Relaxed crystal structures

Fe3CoIr2Si2 (P-4m2), relaxed in r2SCAN:
{"group": "P-4m2", "cell": {"a": 4.115, "c": 5.81}, "sites": [["Fe", "1a", 0, 0, 0], ["Co", "1c", 0.5, 0.5, 0.5], ["Ir", "1b", 0.5, 0.5, 0], ["Ir", "1d", 0, 0, 0.5], ["Si", "2g", 0, 0.5, 0.2501], ["Fe", "2g", 0, 0.5, 0.753]]}

Fe2RuSi (F-43m), relaxed in r2SCAN:
{"group": "F-43m", "cell": {"a": 5.763}, "sites": [["Si", "4a", 0, 0, 0], ["Fe", "4b", 0.5, 0.5, 0.5], ["Fe", "4c", 0.25, 0.25, 0.25], ["Ru", "4d", 0.75, 0.75, 0.75]]}

Fe4IrPtSi2 (P-4m2), relaxed in r2SCAN:
{"group": "P-4m2", "cell": {"a": 4.129, "c": 5.845}, "sites": [["Ir", "1a", 0, 0, 0], ["Pt", "1c", 0.5, 0.5, 0.5], ["Fe", "1b", 0.5, 0.5, 0], ["Fe", "1d", 0, 0, 0.5], ["Si", "2g", 0, 0.5, 0.2445], ["Fe", "2g", 0, 0.5, 0.7535]]}

Fe2IrSi (P4/nmm), relaxed in r2SCAN:
{"group": "P4/nmm", "origin": 2, "cell": {"a": 4.046, "c": 5.893}, "sites": [["Ir", "2a", 0.75, 0.25, 0], ["Fe", "2b", 0.75, 0.25, 0.5], ["Si", "2c", 0.25, 0.25, 0.2589], ["Fe", "2c", 0.25, 0.25, 0.7188]]}

Fe2IrSi (R-3m), relaxed in r2SCAN:
{"group": "R-3m", "cell": {"a": 4.093, "c": 20.133}, "sites": [["Si", "3a", 0, 0, 0], ["Si", "3b", 0, 0, 0.5], ["Fe", "6c", 0, 0, 0.1244], ["Fe", "6c", 0, 0, 0.2418], ["Ir", "6c", 0, 0, 0.3744]]}
